Relaxed surfaces of Ga5Ti6O16 (R-3m)

Miller indices refer to the conventional cell with roughly a = 5.9 Å, c = 33.5 Å. A slab's termination, or an adsorbate's site, needn't be the most stable one. Unless it was free, the lattice is the bulk crystal's, which may come from another functional.

A (0001) slab (5 Ga, 16 O and 6 Ti atoms), relaxed in r2SCAN:
27
Lattice="5.8512 0 0 -2.9256 5.0673 0 0 0 23.5903" pbc="T T F"
Ga 0 0 7.022
O 0 1.66 8.374
O 2.926 1.689 8.383
O -1.488 4.237 8.374
O 1.488 4.237 8.374
Ti -1.401 2.57 9.229
Ti 1.401 2.57 9.229
Ti 0 4.995 9.229
O 1.558 0.9 10.602
O 4.293 0.9 10.602
O 2.926 3.268 10.602
O 0 3.378 10.55
Ga 0 0 11.136
Ga 2.926 1.689 11.794
Ga 0 3.378 12.453
O 0 0 13.039
O 2.926 0.11 12.987
O 1.558 2.478 12.987
O 4.293 2.478 12.987
Ti 1.401 0.809 14.36
Ti 4.451 0.809 14.36
Ti 2.926 3.45 14.36
O 0 1.718 15.215
O 2.926 1.689 15.206
O -1.438 4.208 15.215
O 1.438 4.208 15.215
Ga 0 3.378 16.567
